Relaxed structures from a DFT study of a Si vacancy near the interface of SiO2 on Si0.75Ge0.25(001) strained to Si

They can include metastable forms and reference structures, such as a clean host or a free molecule. Learned potentials proposed many of the starting structures, and made any amorphous part.

A periodic cell (Ge20H6O69Si112, charge -3, net moment 1 μB), relaxed in r2SCAN:
207
Lattice="10.8886 0 0 0 10.8886 0 0.5327 0.1803 30.2467" pbc="T T T"
O 2.785 8.247 0.144
O 8.301 2.756 0.248
Si 1.635 7.158 0.643
Si 4.384 4.156 0.701
Si 3.905 9.358 0.675
Si 1.277 1.361 0.778
Si 7.233 1.619 0.813
Si 7.434 7.452 0.834
Si 9.124 9.172 0.818
Si 9.405 3.822 0.884
Si 2.777 5.464 1.884
Si 2.808 0.084 2.005
Si 8.303 5.576 2.002
Si 0.069 8.254 2.013
Si 5.532 8.256 1.999
Si 5.67 2.817 2.101
Si 8.269 0.03 2.158
Si 10.887 2.654 2.228
Si 4.133 6.838 3.32
Si 4.189 1.454 3.361
Si 1.465 4.119 3.364
Si 6.986 4.205 3.441
Si 9.672 6.857 3.422
Si 1.453 9.601 3.38
Si 6.831 9.594 3.447
Si 9.565 1.371 3.608
Si 2.847 2.809 4.739
Si 2.784 8.209 4.738
Si 8.27 8.231 4.745
Ge 5.482 0.066 4.817
Ge 0.097 5.463 4.828
Ge 5.49 5.487 4.766
Si 8.287 2.88 4.886
Ge 0.105 10.882 4.861
Ge 1.482 1.466 6.191
Ge 6.893 1.473 6.202
Si 4.142 4.13 6.196
Ge 6.912 6.86 6.17
Si 4.115 9.548 6.163
Si 9.605 9.534 6.204
Si 9.595 4.229 6.337
Ge 1.399 6.91 6.278
Si 5.521 8.234 7.519
Si 2.818 10.914 7.549
Si 8.261 10.915 7.529
Si 5.522 2.809 7.577
Si 10.969 2.798 7.601
Si 2.813 5.49 7.585
Si 8.294 5.694 7.749
Si 10.774 8.197 7.734
Si 7.139 9.316 8.829
Si 4.221 1.36 8.878
Si 9.629 1.369 8.923
Si 6.947 4.132 8.904
Si 4.213 6.843 8.919
Si 1.454 9.535 8.88
Si 1.429 4.16 8.954
Si 9.028 7.527 9.435
Ge 10.797 5.61 10.247
Ge 5.643 10.778 10.193
Si 2.876 2.749 10.266
Si 8.303 2.762 10.283
Ge 5.601 5.47 10.329
Si 2.832 8.194 10.265
Ge 10.978 10.836 10.317
Si 9.586 9.184 11.381
Ge 7.236 6.899 11.472
Si 4.224 9.514 11.641
Ge 1.562 1.343 11.66
Ge 6.94 1.335 11.654
Si 4.252 4.037 11.672
Si 9.693 4.058 11.696
Ge 1.53 6.729 11.664
Si 8.301 10.647 12.816
Si 5.66 8.14 12.873
Si 11.061 2.675 13.023
Si 8.323 5.403 13.046
Si 10.959 8.081 12.957
Si 5.57 2.716 13.112
Si 2.946 5.377 13.054
Si 2.906 10.858 13.09
Si 9.638 1.159 14.139
Si 4.338 6.843 14.297
Si 1.455 9.385 14.272
Si 6.918 9.465 14.334
Si 1.574 4.015 14.391
Si 9.665 6.758 14.44
Si 4.21 1.38 14.525
Si 7.011 4.074 14.45
Si 10.926 10.689 15.545
Si 8.406 2.551 15.592
Si 2.851 8.098 15.639
Ge 11.101 5.385 15.785
Ge 5.797 5.678 15.802
Si 8.29 8.173 15.754
Ge 5.632 10.865 15.834
Si 3.046 2.931 15.921
O 1.066 0.826 16.315
Si 10.072 3.565 16.896
Si 3.999 9.564 17.026
Si 9.431 9.705 17.044
Si 7.341 1.118 17.093
Si 4.228 4.568 17.051
Si 1.839 6.535 17.083
Si 0.813 1.985 17.409
O 2.329 2.581 17.43
Ge 6.955 7.143 17.469
O 3.047 5.565 17.642
O 8.402 10.864 17.638
H 3.081 10.496 17.744
H 9.579 3.896 18.25
O 5.035 3.957 18.345
O 6.849 1.996 18.399
O 1.138 7.182 18.422
O 10.007 8.929 18.393
Si 5.358 8.535 18.571
O 11.217 1.24 18.775
Si 6.35 3.379 19.069
Si 10.657 7.641 19.13
O 7.565 4.458 19.181
O 9.621 6.38 19.2
Si 8.025 6.021 19.36
O 5.939 9.83 19.451
O 4.748 7.529 19.749
Si 10.925 1.242 20.347
O 5.877 3.058 20.578
O 11.057 8.122 20.637
O 9.335 1.186 20.727
O 0.675 2.59 20.948
Si 5.639 10.395 20.935
O 4.638 0.773 21.022
O 7.77 6.338 20.967
O 0.695 10.771 20.961
O 3.275 2.98 21.218
Si 4.566 7.665 21.348
Si 4.731 2.336 21.437
Si 10.926 9.423 21.578
O 7.032 10.897 21.568
O 1.597 4.961 21.658
O 3.042 7.268 21.731
Si 8.591 0.246 21.828
Si 1.807 3.342 21.804
O 4.938 9.19 21.779
O 9.343 9.699 21.831
O 5.522 6.665 22.179
Si 7.027 6.125 22.39
Si 2.331 6.082 22.566
O 6.996 4.565 22.859
O 5.211 2.544 22.977
O 0.763 9.161 22.994
O 8.742 0.936 23.277
O 1.595 2.818 23.318
O 3.471 5.265 23.373
O 7.689 6.981 23.604
O 1.328 6.704 23.665
Si 6.205 3.514 23.815
H 2.028 3.257 24.058
Si 0.646 8.076 24.181
O 10 7.76 24.49
O 7.215 2.572 24.649
Si 8.102 1.22 24.726
O 5.343 4.365 24.891
Si 3.931 5.141 24.909
Si 8.558 7.242 24.948
O 7.19 10.83 25.171
O 1.344 8.644 25.502
O 2.754 4.247 25.583
O 4.075 6.604 25.563
O 9.34 1.484 25.728
O 8.698 5.844 25.763
O 7.938 8.398 25.909
O 5.426 8.873 25.982
H 2.805 10.614 26.092
Si 6.874 9.596 26.19
O 0.752 2.749 26.408
Si 4.535 7.694 26.678
Si 2.111 9.46 26.675
Si 10.149 2.278 26.882
Si 2.028 3.619 26.893
O 9.329 3.644 27.208
Si 8.953 5.226 27.249
O 3.217 8.416 27.281
O 3.107 2.664 27.612
O 5.273 4.199 27.672
O 6.917 10.234 27.678
O 1.613 4.84 27.849
O 5.39 6.873 27.783
O 1.048 9.987 27.768
O 10.176 6.066 27.92
O 5.359 1.488 27.993
O 10.329 1.222 28.092
O 7.585 5.402 28.076
Si 4.563 2.864 28.296
Si 6.004 5.485 28.378
Si 6.139 0.278 28.771
Si 0.557 5.585 28.834
Si 11.027 10.827 28.83
O 1.352 6.795 29.536
O 9.928 9.832 29.473
H 7.668 7.394 29.642
O 5.084 10.231 29.557
O 7.206 0.992 29.733
O 4.428 3.165 29.871
O 10.868 4.503 29.865
O 1.04 0.458 30.045
O 5.74 5.407 29.969
H 2.339 2.554 30.104

A periodic cell (Ge20H6O69Si112, charge -2), relaxed in r2SCAN:
207
Lattice="10.8886 0 0 0 10.8886 0 0.5327 0.1803 30.2467" pbc="T T T"
O 2.89 8.158 0.182
O 8.386 2.649 0.274
Si 1.715 7.077 0.639
Si 4.452 4.087 0.661
Si 4.002 9.289 0.685
Si 1.333 1.274 0.754
Si 7.307 1.517 0.819
Si 7.511 7.348 0.791
Si 9.204 9.074 0.797
Si 9.492 3.712 0.905
Si 2.856 5.377 1.863
Si 2.874 0.018 1.997
Si 8.377 5.486 1.992
Si 0.155 8.177 2.008
Si 5.669 8.187 2.014
Si 5.731 2.739 2.076
Si 8.343 10.8 2.171
Si 0.066 2.499 2.276
Si 1.541 4.024 3.324
Si 4.253 6.744 3.263
Si 4.281 1.366 3.354
Si 7.058 4.102 3.425
Si 9.73 6.78 3.408
Si 1.513 9.553 3.383
Si 6.994 9.47 3.543
Si 9.678 1.131 3.669
Si 2.893 8.126 4.645
Si 2.919 2.738 4.713
Ge 5.579 5.429 4.741
Si 8.361 2.694 4.823
Ge 0.211 5.405 4.759
Ge 5.581 10.869 4.821
Si 8.553 8.202 4.921
Ge 0.127 10.571 5.07
Ge 1.516 1.39 6.109
Si 4.193 4.102 6.138
Ge 6.969 6.862 6.111
Ge 1.336 7.063 6.132
Si 4.141 9.505 6.131
Ge 7.044 1.301 6.24
Si 9.676 4.087 6.172
Si 10.295 8.891 6.896
Si 2.784 5.555 7.449
Si 5.576 2.743 7.529
Si 11.013 2.734 7.531
Si 8.297 5.472 7.509
Si 5.552 8.22 7.501
Si 2.814 10.893 7.524
Si 8.509 10.696 7.588
Si 9.61 7.075 8.622
Si 1.234 9.542 8.648
Si 4.146 1.432 8.833
Si 1.475 4.155 8.823
Si 4.139 6.892 8.845
Si 9.607 1.412 8.912
Si 6.921 4.132 8.864
Si 6.893 9.592 8.885
Ge 10.931 5.591 10.076
Si 2.704 8.294 10.104
Ge 5.479 0.086 10.231
Si 2.835 2.818 10.213
Ge 5.515 5.499 10.229
Si 8.245 8.195 10.175
Si 8.264 2.812 10.257
Ge 10.993 10.915 10.251
Ge 1.5 1.442 11.633
Si 4.18 4.124 11.643
Si 9.631 4.197 11.583
Ge 1.464 6.864 11.572
Ge 6.921 6.882 11.649
Si 9.56 9.528 11.582
Si 4.067 9.617 11.573
Ge 6.859 1.468 11.664
Si 10.9 8.16 12.944
Si 5.479 8.301 12.911
Si 8.196 10.873 12.942
Si 10.995 2.822 12.953
Si 2.859 5.503 12.99
Si 8.294 5.49 13.034
Si 5.495 2.832 13.115
Si 2.819 10.963 13.075
Si 9.578 1.371 14.181
Si 1.511 4.125 14.34
Si 4.215 6.954 14.308
Si 1.375 9.494 14.258
Si 6.943 4.186 14.443
Si 9.605 6.859 14.437
Si 6.819 9.579 14.362
Si 4.142 1.465 14.515
Si 10.852 10.818 15.523
Si 8.329 2.703 15.65
Si 2.759 8.221 15.654
Si 8.216 8.267 15.743
Ge 11.046 5.468 15.76
Ge 5.724 5.793 15.772
Si 2.977 3.029 15.881
Ge 5.536 10.962 15.868
O 1.03 0.907 16.303
Si 10.033 3.671 16.925
Si 4.17 4.652 17.017
Si 9.369 9.804 17.023
Si 7.262 1.208 17.102
Si 1.778 6.621 17.058
Si 3.925 9.646 17.074
Si 0.766 2.064 17.401
O 2.27 2.689 17.394
Ge 6.9 7.217 17.45
O 2.995 5.658 17.601
O 8.335 10.955 17.615
H 3.007 10.564 17.808
O 4.981 4.028 18.295
H 9.616 4.033 18.294
O 6.769 2.053 18.42
O 1.076 7.253 18.392
O 9.964 9.015 18.35
Si 5.319 8.59 18.583
O 11.175 1.306 18.757
Si 6.277 3.455 19.057
O 7.508 4.519 19.124
Si 10.599 7.723 19.1
O 9.556 6.47 19.151
Si 7.973 6.075 19.339
O 5.926 9.879 19.44
O 4.773 7.559 19.763
Si 10.893 1.296 20.336
O 5.794 3.171 20.564
O 11.019 8.185 20.598
O 9.305 1.229 20.715
O 0.636 2.65 20.924
O 7.741 6.354 20.948
Si 5.628 10.445 20.928
O 0.672 10.826 20.936
O 4.633 0.826 20.983
O 3.229 2.988 21.258
Si 4.7 2.38 21.439
Si 4.585 7.701 21.367
O 1.588 5.005 21.637
Si 10.912 9.475 21.561
O 7.018 10.942 21.564
O 3.063 7.289 21.729
Si 8.578 0.285 21.825
Si 1.759 3.385 21.809
O 4.929 9.24 21.771
O 9.33 9.741 21.82
O 5.549 6.726 22.221
Si 7.042 6.134 22.397
Si 2.341 6.103 22.557
O 6.996 4.569 22.847
O 5.224 2.546 22.966
O 0.774 9.191 22.954
O 8.742 0.962 23.275
O 1.494 2.877 23.317
O 3.469 5.262 23.357
O 7.773 6.951 23.595
O 1.344 6.734 23.651
Si 6.217 3.512 23.811
H 1.953 3.281 24.062
Si 0.687 8.12 24.158
O 10.047 7.817 24.509
Si 8.103 1.211 24.732
O 7.215 2.566 24.658
O 5.352 4.368 24.878
Si 3.93 5.125 24.893
Si 8.626 7.23 24.946
O 7.202 10.805 25.161
O 1.438 8.701 25.442
O 2.767 4.209 25.562
O 4.067 6.583 25.556
O 9.344 1.452 25.736
O 8.818 5.837 25.762
O 7.958 8.361 25.9
O 5.448 8.837 25.979
Si 6.899 9.56 26.174
H 2.892 10.63 26.165
O 0.793 2.674 26.398
Si 4.555 7.658 26.672
Si 2.171 9.458 26.673
Si 10.183 2.229 26.88
Si 2.069 3.55 26.874
O 9.385 3.607 27.208
Si 9.017 5.191 27.245
O 3.245 8.385 27.288
O 3.166 2.596 27.57
O 5.325 4.135 27.647
O 1.066 9.939 27.745
O 6.97 10.181 27.667
O 1.656 4.755 27.849
O 5.409 6.816 27.765
O 5.421 1.426 27.996
O 7.623 5.37 28.026
O 10.223 5.996 27.986
O 10.358 1.175 28.095
Si 4.614 2.801 28.268
Si 6.046 5.431 28.34
Si 6.201 0.213 28.767
Si 11.055 10.77 28.816
Si 0.623 5.494 28.858
O 1.432 6.709 29.54
O 9.961 9.769 29.461
H 7.735 7.323 29.599
O 5.153 10.16 29.557
O 7.276 0.905 29.738
O 4.466 3.105 29.843
O 10.977 4.401 29.907
O 5.807 5.34 29.937
O 1.081 0.372 30.035
H 2.366 2.483 30.08

A periodic cell (Ge20H6O69Si112, charge -4), relaxed in r2SCAN:
207
Lattice="10.8886 0 0 0 10.8886 0 0.5327 0.1803 30.2467" pbc="T T T"
O 2.829 8.217 0.131
O 8.342 2.725 0.24
Si 1.68 7.127 0.639
Si 4.423 4.123 0.692
Si 3.944 9.331 0.669
Si 1.324 1.33 0.767
Si 7.268 1.593 0.807
Si 7.489 7.414 0.808
Si 9.174 9.13 0.801
Si 9.448 3.789 0.877
Si 2.822 5.426 1.864
Si 2.849 0.056 2.008
Si 8.364 5.547 1.988
Si 0.124 8.23 2.011
Si 5.592 8.227 1.964
Si 5.712 2.792 2.099
Si 8.308 10.871 2.131
Si 0.045 2.613 2.217
Si 1.525 4.072 3.344
Si 4.218 6.793 3.279
Si 4.24 1.417 3.369
Si 7.059 4.167 3.427
Si 9.732 6.823 3.416
Si 1.498 9.573 3.392
Si 6.876 9.558 3.438
Si 9.628 1.282 3.573
Si 2.896 2.772 4.748
Si 2.888 8.172 4.687
Si 8.32 8.201 4.741
Si 8.345 2.777 4.83
Ge 0.167 5.419 4.801
Ge 5.557 5.456 4.759
Ge 5.532 10.915 4.828
Ge 0.152 10.844 4.898
Ge 6.942 1.437 6.216
Ge 1.523 1.452 6.226
Si 4.202 4.108 6.187
Si 9.683 4.082 6.243
Ge 6.969 6.846 6.176
Ge 1.55 6.857 6.186
Si 4.162 9.509 6.176
Si 9.628 9.489 6.236
Si 5.551 2.777 7.593
Si 2.875 5.438 7.59
Si 8.348 5.476 7.577
Si 10.962 8.113 7.595
Si 5.557 8.199 7.555
Si 2.836 10.873 7.572
Si 8.322 10.925 7.586
Si 0.199 2.847 7.674
Si 4.179 1.384 8.902
Si 6.995 4.093 8.92
Si 4.198 6.851 8.933
Si 1.488 9.468 8.908
Si 6.941 9.542 8.91
Si 9.674 1.432 8.951
Si 1.468 4.3 9.085
Ge 9.857 6.566 9.107
Si 8.335 8.114 10.187
Si 2.864 2.788 10.257
Ge 5.577 5.435 10.292
Si 2.726 8.052 10.339
Ge 11.002 10.847 10.297
Ge 5.52 10.892 10.294
Si 8.42 2.865 10.36
Ge 1.13 6.263 11.28
Si 9.904 4.313 11.565
Si 9.601 9.426 11.638
Si 4.109 9.501 11.628
Ge 1.529 1.392 11.675
Ge 6.949 1.442 11.658
Si 4.221 4.059 11.706
Ge 6.995 6.827 11.694
Si 10.959 7.945 12.862
Si 10.998 2.767 12.994
Si 2.822 5.444 12.962
Si 8.381 5.376 13.034
Si 5.525 8.214 12.966
Si 8.239 10.81 12.957
Si 5.557 2.756 13.134
Si 2.842 10.866 13.097
Si 9.635 1.276 14.21
Si 1.378 9.343 14.215
Si 4.215 6.838 14.298
Si 1.57 4.032 14.368
Si 9.636 6.787 14.442
Si 6.867 9.508 14.383
Si 4.182 1.394 14.518
Si 6.996 4.124 14.453
Si 10.89 10.687 15.522
Si 2.784 8.128 15.649
Si 8.378 2.627 15.658
Ge 11.085 5.39 15.77
Ge 5.745 5.72 15.778
Si 8.257 8.187 15.766
Si 3.025 2.95 15.908
Ge 5.58 10.899 15.876
O 1.07 0.766 16.327
Si 10.088 3.581 16.936
Si 4.203 4.587 17.039
Si 9.402 9.723 17.04
Si 7.31 1.144 17.112
Si 1.808 6.543 17.078
Si 3.951 9.574 17.051
Si 0.814 1.957 17.386
O 2.325 2.557 17.422
Ge 6.918 7.149 17.468
O 3.019 5.577 17.648
O 8.381 10.891 17.643
H 3.051 10.482 17.82
H 9.68 3.912 18.322
O 5.019 3.979 18.337
O 6.819 1.997 18.442
O 1.11 7.189 18.425
O 9.981 8.954 18.402
Si 5.337 8.533 18.569
O 0.332 1.232 18.773
Si 6.325 3.4 19.068
Si 10.631 7.657 19.121
O 7.552 4.466 19.182
O 9.594 6.399 19.201
Si 7.998 6.037 19.349
O 5.924 9.828 19.456
O 4.748 7.529 19.768
Si 10.918 1.24 20.336
O 5.843 3.101 20.585
O 11.043 8.125 20.634
O 9.328 1.179 20.718
Si 5.634 10.396 20.933
O 4.641 0.78 21.024
O 0.655 2.59 20.951
O 7.76 6.337 20.971
O 0.689 10.777 20.971
O 3.256 2.963 21.253
Si 4.724 2.342 21.443
Si 4.572 7.67 21.36
Si 10.922 9.423 21.574
O 7.029 10.895 21.573
O 1.594 4.961 21.654
O 3.048 7.27 21.747
Si 8.589 0.244 21.822
Si 1.784 3.34 21.809
O 4.936 9.197 21.794
O 9.342 9.7 21.846
O 5.525 6.675 22.208
Si 7.03 6.122 22.393
Si 2.336 6.074 22.562
O 7.004 4.561 22.866
O 5.222 2.533 22.983
O 0.771 9.153 22.986
O 8.744 0.943 23.27
O 1.547 2.835 23.328
O 3.476 5.249 23.366
O 7.708 6.969 23.609
O 1.336 6.69 23.668
Si 6.216 3.504 23.815
H 1.997 3.267 24.062
Si 0.664 8.07 24.172
O 10.02 7.758 24.498
Si 8.115 1.213 24.724
O 7.224 2.564 24.66
O 5.354 4.357 24.89
Si 3.941 5.128 24.899
Si 8.582 7.228 24.946
O 7.212 10.816 25.17
O 1.379 8.639 25.485
O 2.768 4.231 25.574
O 4.086 6.591 25.553
O 9.36 1.47 25.721
O 8.734 5.828 25.758
O 7.96 8.38 25.911
O 5.449 8.854 25.974
H 2.853 10.596 26.078
Si 6.897 9.578 26.187
O 0.779 2.725 26.41
Si 4.559 7.674 26.67
Si 2.148 9.448 26.661
Si 10.173 2.256 26.879
Si 2.057 3.597 26.889
O 9.355 3.623 27.2
Si 8.986 5.207 27.243
O 3.244 8.399 27.274
O 3.144 2.641 27.594
O 5.306 4.177 27.655
O 1.081 9.982 27.743
O 6.944 10.209 27.675
O 1.652 4.82 27.843
O 5.417 6.848 27.769
O 10.212 6.039 27.917
O 5.396 1.465 27.967
O 10.35 1.197 28.084
O 7.614 5.383 28.061
Si 4.601 2.839 28.28
Si 6.034 5.461 28.366
Si 6.168 0.26 28.765
Si 0.592 5.556 28.834
Si 11.061 10.805 28.82
O 1.381 6.771 29.533
O 9.973 9.796 29.453
O 5.102 10.222 29.545
H 7.736 7.35 29.615
O 7.236 0.976 29.72
O 10.911 4.456 29.847
O 4.477 3.132 29.853
O 1.08 0.432 30.027
O 5.778 5.378 29.955
H 2.391 2.515 30.086

A periodic cell (Ge20H6O69Si112, charge -2), relaxed in r2SCAN:
207
Lattice="10.8886 0 0 0 10.8886 0 0.5327 0.1803 30.2467" pbc="T T T"
O 2.786 8.242 0.17
O 8.288 2.745 0.274
Si 1.633 7.145 0.64
Si 1.268 1.333 0.749
Si 4.388 4.142 0.676
Si 3.912 9.359 0.665
Si 7.219 1.597 0.81
Si 7.441 7.417 0.798
Si 9.136 9.14 0.789
Si 9.397 3.818 0.881
Si 2.785 5.447 1.875
Si 2.803 0.088 2.014
Si 8.28 5.559 2.026
Si 5.557 8.237 1.97
Si 0.082 8.253 2.027
Si 5.65 2.803 2.109
Si 8.271 10.884 2.129
Si 10.896 2.644 2.211
Si 4.171 6.82 3.292
Si 4.173 1.453 3.393
Si 1.468 4.107 3.359
Si 9.682 6.836 3.419
Si 1.441 9.631 3.414
Si 6.825 9.587 3.437
Si 6.937 4.198 3.47
Si 9.571 1.323 3.561
Si 2.843 8.219 4.689
Si 8.272 8.222 4.735
Ge 5.482 0.058 4.825
Si 2.83 2.817 4.792
Si 8.268 2.792 4.824
Ge 0.117 5.446 4.819
Ge 5.44 5.484 4.829
Ge 0.102 0.043 4.931
Ge 6.878 1.454 6.225
Si 9.624 4.074 6.224
Ge 1.541 6.87 6.177
Ge 6.907 6.881 6.165
Si 9.582 9.522 6.207
Si 4.117 9.558 6.181
Ge 1.452 1.551 6.309
Si 4.054 4.16 6.3
Si 8.28 5.471 7.521
Si 5.513 8.223 7.548
Si 10.976 8.183 7.527
Si 2.804 0.053 7.581
Si 5.487 2.811 7.597
Si 8.264 10.91 7.565
Si 10.985 2.957 7.794
Si 2.643 5.449 7.771
Si 9.628 1.383 8.914
Si 4.075 1.501 8.933
Si 6.964 4.091 8.91
Ge 9.891 6.564 8.912
Si 4.183 6.835 8.905
Si 1.478 9.506 8.896
Si 6.922 9.525 8.905
Si 0.933 4.593 9.573
Si 8.383 8.073 10.165
Si 8.342 2.754 10.307
Si 2.695 2.925 10.328
Ge 5.568 5.432 10.285
Si 2.843 8.168 10.294
Ge 5.497 10.948 10.265
Ge 11.005 10.864 10.292
Si 9.963 4.052 11.447
Ge 1.509 6.481 11.406
Si 9.648 9.395 11.605
Ge 1.584 1.328 11.699
Ge 6.946 1.382 11.685
Si 4.251 4.029 11.707
Ge 7.054 6.779 11.659
Si 4.201 9.525 11.66
Si 11.025 7.934 12.848
Si 8.518 5.339 12.924
Si 11.06 2.674 13.019
Si 2.956 5.421 13.04
Si 5.617 8.186 12.954
Si 8.283 10.758 12.951
Si 5.597 2.733 13.137
Si 2.912 10.84 13.124
Si 9.66 1.228 14.221
Si 1.456 9.314 14.217
Si 4.322 6.85 14.34
Si 1.609 4.009 14.362
Si 7.102 4.094 14.388
Si 9.713 6.73 14.413
Si 6.926 9.477 14.394
Si 4.238 1.374 14.536
Si 10.947 10.656 15.518
Si 8.422 2.595 15.657
Si 2.849 8.113 15.667
Si 8.323 8.143 15.742
Ge 11.148 5.36 15.778
Ge 5.855 5.677 15.758
Si 3.07 2.925 15.904
Ge 5.635 10.871 15.881
O 1.124 0.751 16.301
Si 10.136 3.551 16.926
Si 4.285 4.547 17.011
Si 9.467 9.679 17.029
Si 7.364 1.109 17.122
Si 1.879 6.513 17.087
Si 4.002 9.568 17.06
Si 0.858 1.925 17.385
O 2.364 2.544 17.404
Ge 6.985 7.117 17.46
O 3.117 5.559 17.608
O 8.437 10.843 17.613
H 3.104 10.486 17.817
O 5.1 3.926 18.291
H 9.72 3.893 18.303
O 1.174 7.134 18.432
O 10.056 8.901 18.366
O 6.889 1.952 18.453
Si 5.389 8.515 18.567
O 0.363 1.198 18.756
Si 6.389 3.362 19.069
Si 10.693 7.618 19.128
O 7.615 4.43 19.157
O 9.646 6.369 19.198
Si 8.056 5.996 19.355
O 5.979 9.81 19.434
O 4.789 7.507 19.742
Si 10.953 1.223 20.33
O 5.884 3.093 20.575
O 11.089 8.112 20.628
O 9.362 1.169 20.711
O 0.697 2.581 20.914
Si 5.666 10.39 20.912
O 4.676 0.777 20.977
O 7.78 6.309 20.955
O 0.724 10.76 20.959
O 3.29 2.967 21.213
Si 4.588 7.66 21.34
Si 4.75 2.334 21.422
O 1.615 4.953 21.641
Si 10.951 9.412 21.572
O 7.057 10.886 21.555
O 3.065 7.257 21.716
Si 8.617 0.232 21.814
Si 1.819 3.333 21.785
O 4.949 9.193 21.754
O 9.366 9.685 21.816
O 5.545 6.673 22.185
Si 7.043 6.113 22.385
Si 2.352 6.071 22.55
O 7.001 4.559 22.866
O 5.233 2.52 22.964
O 0.777 9.148 22.991
O 8.763 0.917 23.268
O 1.59 2.809 23.297
O 3.49 5.251 23.36
O 7.723 6.973 23.588
O 1.354 6.692 23.656
Si 6.215 3.494 23.81
H 2.014 3.251 24.039
Si 0.669 8.06 24.174
O 10.028 7.737 24.505
O 7.233 2.557 24.642
Si 8.118 1.205 24.713
O 5.341 4.328 24.892
Si 3.941 5.126 24.897
Si 8.578 7.227 24.939
O 7.207 10.816 25.169
O 1.372 8.632 25.493
O 2.749 4.259 25.582
O 4.102 6.588 25.553
O 9.353 1.465 25.725
O 8.7 5.823 25.753
O 7.953 8.38 25.904
O 5.439 8.861 25.978
H 2.828 10.605 26.105
Si 6.89 9.58 26.18
O 0.759 2.741 26.407
Si 4.552 7.678 26.668
Si 2.133 9.443 26.669
Si 10.158 2.261 26.875
Si 2.034 3.613 26.885
O 9.336 3.625 27.212
Si 8.962 5.208 27.233
O 3.234 8.395 27.281
O 3.118 2.653 27.592
O 5.287 4.187 27.666
O 6.925 10.214 27.676
O 5.404 6.862 27.783
O 1.064 9.961 27.768
O 1.626 4.815 27.872
O 10.187 6.054 27.901
O 5.367 1.476 27.976
O 10.343 1.204 28.09
O 7.602 5.388 28.077
Si 4.571 2.852 28.275
Si 6.02 5.472 28.364
Si 6.141 0.265 28.751
Si 0.557 5.577 28.824
Si 11.029 10.797 28.812
O 9.925 9.795 29.448
O 1.341 6.792 29.541
O 5.077 10.231 29.549
H 7.702 7.361 29.604
O 7.197 0.98 29.73
O 4.428 3.149 29.856
O 10.846 4.515 29.869
H 2.329 2.502 30.047
O 5.757 5.39 29.96
O 1.016 0.406 30.061
